Relaxed point defects in BaCN2 (I4/mcm)

Each is one defect in a periodic cell, named by the atoms that it adds and removes. Nearby atoms may have rearranged, and its site needn't be the most stable one. Unless it was free, the lattice is the bulk crystal's, which may come from another functional.

One interstitial N atom (Ba16C16N33, charge +2, atomic moments summing to 0.7 μB), loosely relaxed in r2SCAN:
65
Lattice="6.031 6.031 -7.1844 6.031 6.031 7.1844 6.031 -6.031 -7.1844" pbc="T T T"
N 9.916 0.825 -10.801
N 12.853 2.253 -10.816
Ba 8.987 -2.94 -8.969
Ba 8.659 2.632 -8.724
C 11.993 2.994 -7.258
N 12.87 3.865 -7.278
N 9.967 -0.947 -7.179
N 11.122 2.117 -7.228
N 9.869 5.115 -7.214
N 15.958 5.146 -7.242
N 6.868 -2.16 -7.137
C 9.069 -0.11 -7.085
N 6.819 3.907 -7.06
N 8.175 0.73 -6.992
Ba 6.112 0.156 -5.487
Ba 11.994 0.054 -5.446
Ba 14.98 3.147 -5.448
Ba 6.009 5.994 -5.394
Ba 11.967 5.983 -5.38
Ba 9.053 3.061 -5.331
C 6.038 -2.891 -3.67
N 5.247 -1.866 -3.742
N 3.872 1.152 -3.737
N 8.153 -0.907 -3.597
C 3.475 0.043 -3.611
C 9.015 -0.019 -3.589
N 9.876 0.868 -3.581
N 12.942 2.076 -3.604
N 6.858 2.166 -3.564
C 12.066 2.948 -3.593
C 5.991 3.049 -3.582
N 11.193 3.824 -3.585
N 5.119 3.922 -3.601
N 8.136 5.189 -3.574
N 14.133 5.175 -3.571
C 15.045 6.014 -3.595
C 9.006 6.065 -3.591
N 9.879 6.94 -3.607
N 12.876 8.116 -3.636
N 3.044 -1.148 -3.434
N 3.967 -2.165 -3.344
Ba 12.004 0.051 -1.756
Ba 9.006 3.034 -1.819
Ba 11.928 5.912 -1.813
Ba 6.001 5.984 -1.788
Ba 9.089 9.045 -1.813
Ba 6.096 0.066 -1.722
C 9.029 -0.041 -0.068
N 8.13 0.804 -0.071
N 2.125 0.871 -0.058
N 11.149 8.162 -0.089
C 2.983 -0.024 -0.045
N 5.134 2.119 -0.008
N 11.149 2.124 0.011
C 5.996 3.005 -0.009
C 12.024 3 0.032
N 6.861 3.886 -0.008
N 8.146 6.915 0.03
C 11.99 9.058 0.025
N 9.863 5.134 0.084
C 9.004 6.024 0.058
Ba 8.897 2.78 1.628
Ba 3.074 3.013 1.753
C 6.05 3.032 3.563
N 5.257 3.98 3.582

N in place of one Ba atom (Ba15C16N33, charge -1), loosely relaxed in r2SCAN:
64
Lattice="6.031 6.031 -7.1844 6.031 6.031 7.1844 6.031 -6.031 -7.1844" pbc="T T T"
C 8.976 0.048 -10.689
C 12.07 3.081 -10.685
N 9.778 0.966 -10.564
N 12.984 2.268 -10.641
Ba 12.056 0.022 -9.288
Ba 9.053 -2.95 -8.95
Ba 15.057 2.999 -9.027
Ba 9.008 3.056 -8.975
N 9.872 -0.815 -7.175
C 9.017 0.073 -7.172
N 8.146 0.957 -7.171
N 11.198 2.2 -7.205
C 12.088 3.052 -7.185
N 12.978 3.917 -7.168
N 16.181 5.011 -7.241
N 9.899 5.112 -7.151
C 15.314 5.934 -7.168
N 6.932 -2.102 -7.132
N 6.357 4.122 -7.058
Ba 6.074 -0.054 -5.357
Ba 8.977 3.11 -5.356
Ba 12.065 6.019 -5.366
Ba 15.143 3.086 -5.302
N 12.977 2.193 -3.678
C 12.079 3.037 -3.664
C 9.056 0.023 -3.599
N 3.899 0.86 -3.623
N 9.914 0.908 -3.645
N 6.927 2.088 -3.618
N 11.184 3.89 -3.644
N 14.181 5.16 -3.621
N 9.949 6.92 -3.595
N 12.919 8.177 -3.58
N 5.121 -2.115 -3.54
N 8.189 -0.859 -3.549
C 6.022 2.927 -3.477
C 9.107 6.012 -3.513
N 8.288 5.105 -3.424
N 5.12 3.74 -3.326
Ba 6.001 -0.02 -1.8
Ba 9.013 3.019 -1.788
Ba 12.07 5.961 -1.816
Ba 12.118 0.154 -1.744
N 2.279 0.948 -0.235
N 11.131 2.305 -0.247
C 3.06 0.018 -0.095
C 12.047 3.101 -0.09
N 5.21 2.1 0.028
C 6.086 2.976 0.042
N 9.923 5.162 0.036
C 9.056 6.043 0.02
N 8.201 6.933 -0.001
N 11.181 8.012 -0.043
C 11.804 9.039 0.034
N 8.366 0.693 0.052
N 6.966 3.839 0.051
N 11.462 11.218 0.664
Ba 6.034 6.028 1.721
Ba 2.934 2.915 1.798
Ba 9.183 2.948 1.81
N 5.139 3.893 3.541
C 6.013 3.023 3.57
N 8.187 5.14 3.554
C 9.055 6.017 3.555

N in place of one Ba atom (Ba15C16N33, charge -3), loosely relaxed in r2SCAN:
64
Lattice="6.031 6.031 -7.1844 6.031 6.031 7.1844 6.031 -6.031 -7.1844" pbc="T T T"
N 12.983 2.205 -10.673
C 12.102 3.056 -10.727
C 8.993 0.032 -10.592
N 9.805 0.941 -10.476
Ba 9.062 3.097 -8.961
N 15.708 4.965 -7.646
N 6.981 3.773 -7.318
N 9.944 -0.881 -7.167
C 9.077 -0.004 -7.158
N 8.203 0.871 -7.152
N 11.17 2.127 -7.154
N 9.985 5.161 -7.166
N 6.986 -2.055 -7.144
C 12.043 2.999 -7.144
N 12.912 3.876 -7.141
C 15.168 6.068 -7.025
N 16.237 5.726 -6.267
Ba 6.027 0.012 -5.378
Ba 9.006 3.096 -5.389
Ba 15.26 3.284 -5.445
Ba 12.126 6.047 -5.406
N 8.204 -0.886 -3.666
N 9.981 6.876 -3.672
N 5.186 -2.109 -3.594
C 3.051 -0.01 -3.609
C 9.071 -0.004 -3.645
N 3.923 0.867 -3.59
N 9.927 0.883 -3.627
N 6.941 2.097 -3.644
N 12.974 2.159 -3.62
C 12.092 3.019 -3.626
N 11.212 3.889 -3.632
N 12.961 8.17 -3.589
C 6.045 2.942 -3.493
N 14.186 5.156 -3.514
C 9.127 5.986 -3.547
N 8.292 5.099 -3.411
N 5.155 3.766 -3.333
Ba 6.037 6.025 -2.005
Ba 9.054 8.924 -1.871
Ba 6.137 -0.021 -1.768
Ba 3.004 2.98 -1.827
Ba 8.993 2.981 -1.786
Ba 12.075 6.013 -1.796
Ba 11.979 -0.003 -1.411
N 11.173 2.384 -0.308
C 3.099 0.026 -0.055
N 2.264 0.92 -0.136
C 12.094 3.166 -0.13
C 12.112 8.974 -0.076
N 8.173 0.89 0.043
N 5.193 2.142 0.008
C 6.066 3.019 0.031
N 9.928 5.168 0.038
C 9.051 6.041 0.016
N 8.18 6.913 -0.015
N 11.21 8.125 -0.02
N 6.939 3.889 0.051
Ba 9.218 2.829 1.779
Ba 2.977 2.948 1.762
Ba 6.091 6.04 1.843
N 5.165 3.865 3.53
C 6.049 3.007 3.561
N 8.219 5.139 3.562

N in place of one Ba atom (Ba15C16N33, charge -4, atomic moments summing to 0.7 μB), loosely relaxed in r2SCAN:
64
Lattice="6.031 6.031 -7.1844 6.031 6.031 7.1844 6.031 -6.031 -7.1844" pbc="T T T"
Ba 11.867 0.091 -11.764
N 9.588 0.982 -10.73
N 12.965 2.314 -10.597
Ba 9.229 -2.634 -8.938
Ba 9.176 2.901 -8.882
Ba 15.03 3.02 -8.91
N 6.902 3.601 -7.599
N 10.077 5.14 -7.451
N 8.124 0.803 -7.272
N 6.874 -2.198 -7.211
N 12.909 3.885 -7.156
C 5.965 -3.031 -7.104
C 8.96 -0.074 -7.025
C 11.972 3.091 -6.969
N 15.949 5.127 -6.967
C 15.074 5.991 -7.025
N 9.763 -0.974 -6.788
N 11.027 2.335 -6.763
N 7.748 6.179 -5.974
Ba 6.125 -0.05 -5.393
Ba 11.931 0.024 -5.36
Ba 8.764 3.688 -5.438
Ba 11.993 6.005 -5.396
N 3.942 0.79 -3.8
C 6.039 2.907 -3.655
N 5.093 3.684 -3.688
N 14.051 5.125 -3.661
N 5.111 -2.071 -3.586
N 6.991 2.119 -3.636
C 14.836 6.077 -3.608
N 12.829 8.11 -3.632
C 11.964 8.997 -3.577
C 6.028 -2.899 -3.498
N 8.156 -0.866 -3.474
N 12.884 2.206 -3.537
C 11.985 3.043 -3.545
N 11.089 3.903 -3.545
C 9.075 -0.041 -3.356
N 9.856 6.873 -3.364
N 9.983 0.776 -3.223
C 8.978 6.007 -3.216
N 8.132 5.135 -3.082
Ba 6.061 0.056 -1.831
Ba 11.975 6.012 -1.77
Ba 9.02 2.975 -1.707
N 2.679 1.039 -0.936
C 3.31 0.072 -0.548
C 12.019 8.861 -0.166
N 9.913 5.136 0.036
N 8.156 0.824 0.104
N 5.21 2.118 0.05
C 9.04 6.016 0.133
N 11.103 8.063 0.072
N 11.087 2.179 0.188
C 6.074 2.999 0.17
N 8.191 6.892 0.242
N 6.934 3.863 0.273
Ba 2.856 2.569 1.724
Ba 8.976 8.955 1.838
Ba 8.977 3.098 1.882
C 9.062 5.998 3.507
N 8.158 5.165 3.624
N 5.069 3.837 3.661
Ba 6.222 6.074 5.786
